Relaxed structures from a DFT study of an SnS-type monolayer of SnTe; at -1% biaxial strain

They can include metastable forms, forms that only their symmetry keeps from distorting, and reference structures, such as a clean host or a free molecule. Many lattices were held, and may come from another functional.

A free-standing sheet (2 Sn and 2 Te atoms), relaxed in r2SCAN+rVV10:
4
Lattice="4.559 0 0 0 4.4555 0 0 0 18" pbc="T T F"
Te 0.109 0.001 7.483
Sn 2.556 2.225 7.662
Sn 0.278 0.001 10.38
Te 2.389 2.229 10.558

A free-standing sheet (2 Sn and 2 Te atoms), relaxed in r2SCAN+rVV10:
4
Lattice="4.559 0 0 0 4.4555 0 0 0 18" pbc="T T F"
Te 0.193 4.407 7.454
Sn 2.473 2.276 7.652
Sn 0.193 0.048 10.348
Te 2.473 2.18 10.546

A free-standing sheet (2 Sn and 2 Te atoms), relaxed in r2SCAN+rVV10 while held at one point of the path of reversal:
4
Lattice="4.559 0 0 0 4.4555 0 0 0 18" pbc="T T F"
Te 0.193 4.414 7.479
Sn 2.472 2.27 7.668
Sn 0.194 0.041 10.374
Te 2.473 2.186 10.562

A free-standing sheet (2 Sn and 2 Te atoms), relaxed in r2SCAN:
4
Lattice="4.6426 0 0 0 4.46 0 0 0 18" pbc="T T F"
Te 0.076 0.001 7.5
Sn 2.639 2.229 7.647
Sn 0.318 0 10.395
Te 2.398 2.231 10.541

A free-standing sheet (2 Sn and 2 Te atoms), relaxed in r2SCAN:
4
Lattice="4.6426 0 0 0 4.46 0 0 0 18" pbc="T T F"
Te 0.197 0 7.463
Sn 2.517 2.23 7.647
Sn 0.198 0 10.353
Te 2.518 2.23 10.537

A free-standing sheet (2 Sn and 2 Te atoms), relaxed in r2SCAN:
4
Lattice="4.6426 0 0 0 4.46 0 0 0 18" pbc="T T F"
Te 0.197 4.389 7.468
Sn 2.518 2.301 7.642
Sn 0.197 0.071 10.358
Te 2.518 2.159 10.532

A free-standing sheet (2 Sn and 2 Te atoms), relaxed in r2SCAN while held at one point of the path of reversal:
4
Lattice="4.6426 0 0 0 4.46 0 0 0 18" pbc="T T F"
Te 0.197 4.389 7.493
Sn 2.517 2.299 7.658
Sn 0.198 0.071 10.384
Te 2.518 2.161 10.548

A free-standing sheet (2 Sn and 2 Te atoms), relaxed in PBEsol:
4
Lattice="4.4283 0 0 0 4.4284 0 0 0 18" pbc="T T F"
Te 0.188 0 7.412
Sn 2.403 2.214 7.69
Sn 0.187 0 10.31
Te 2.401 2.214 10.588

A free-standing sheet (2 Sn and 2 Te atoms), relaxed in LDA:
4
Lattice="4.3915 0 0 0 4.3916 0 0 0 18" pbc="T T F"
Te 0.186 0 7.425
Sn 2.382 2.196 7.692
Sn 0.186 0 10.308
Te 2.382 2.196 10.575
